Relaxed structures from a DFT study of gaseous BF3(OMe2); name: (dimethyl ether)trifluoroboron

They can include metastable forms and fragments. An ion may have rearranged or come apart. Learned potentials proposed many of the starting structures.

The neutral form of BF3(OMe2) (1 B, 2 C, 3 F, 6 H and 1 O atoms, singlet), relaxed in ωB97X-D3(BJ):
13
pbc="F F F"
B -1.166 -1.047 0.091
F -1.792 -1.148 -1.113
F -1.963 -0.739 1.15
F -0.237 -2.024 0.337
C 0.426 0.774 1.119
O -0.229 0.342 -0.089
C 0.656 0.306 -1.224
H -0.339 0.807 1.901
H 0.846 1.775 0.947
H 1.219 0.059 1.389
H 1.06 1.316 -1.381
H 0.054 -0.005 -2.085
H 1.466 -0.416 -1.042

The cation of BF3(OMe2) (1 B, 2 C, 3 F, 6 H and 1 O atoms, charge +1, doublet), relaxed in ωB97X-D3(BJ):
13
pbc="F F F"
B -1.492 2.504 0.141
F -2.368 2.648 1.099
F -0.766 1.374 0.1
F -1.293 3.407 -0.783
C 0.228 -1.374 1.049
O 0.118 -1.434 -0.353
C 1.094 -0.849 -1.181
H -0.762 -1.044 1.418
H 0.332 -2.436 1.37
H 1.065 -0.748 1.381
H 0.615 0.091 -1.544
H 2.024 -0.629 -0.639
H 1.205 -1.51 -2.057

The anion of BF3(OMe2) (1 B, 2 C, 3 F, 6 H and 1 O atoms, charge -1, doublet), relaxed in ωB97X-D3(BJ):
13
pbc="F F F"
B 1.445 0.358 0.754
F 2.814 0.075 0.48
F 1.272 0.581 2.133
F 1.097 1.54 0.034
C 0.635 -1.107 -0.988
O 0.588 -0.756 0.362
C -2.442 0.733 0.33
H -0.043 -1.965 -1.163
H 1.654 -1.406 -1.307
H 0.31 -0.278 -1.649
H -1.465 0.263 0.488
H -2.496 1.78 0.019
H -3.37 0.182 0.506

The neutral form of BF2(OMe2) (1 B, 2 C, 2 F, 6 H and 1 O atoms, doublet), relaxed in ωB97X-D3(BJ):
12
pbc="F F F"
B -1.122 1.155 0.552
F -0.8 1.486 1.831
F -2.376 0.662 0.36
C 1.268 0.061 0.489
O -0.128 -0.171 0.227
C -0.361 -0.775 -1.058
H 1.669 0.76 -0.248
H 1.786 -0.898 0.439
H 1.335 0.482 1.487
H -1.433 -0.93 -1.143
H -0.009 -0.107 -1.848
H 0.171 -1.726 -1.087

The cation of BF2(OMe2) (1 B, 2 C, 2 F, 6 H and 1 O atoms, charge +1, singlet), relaxed in ωB97X-D3(BJ):
12
pbc="F F F"
B 0.578 -1.426 0.424
F 1.857 -1.507 0.62
F -0.275 -2.395 0.537
C 0.923 1.06 -0.104
O 0.06 -0.147 0.047
C -1.386 0.084 -0.236
H 1.935 0.756 0.14
H 0.832 1.379 -1.14
H 0.541 1.8 0.595
H -1.891 -0.867 -0.096
H -1.724 0.832 0.478
H -1.449 0.43 -1.264

The anion of BF2(OMe2) (1 B, 2 C, 2 F, 6 H and 1 O atoms, charge -1, singlet), relaxed in ωB97X-D3(BJ):
12
pbc="F F F"
B -0.435 0.359 -2.71
F -0.706 0.648 -4.04
F 0.928 0.051 -2.671
C 1.152 -0.376 0.903
O 0 -0.717 1.65
C -1.111 0.069 1.249
H 1.472 0.654 1.125
H 1.947 -1.066 1.198
H 0.968 -0.45 -0.174
H -1.99 -0.327 1.766
H -0.967 1.121 1.542
H -1.258 0.034 0.162
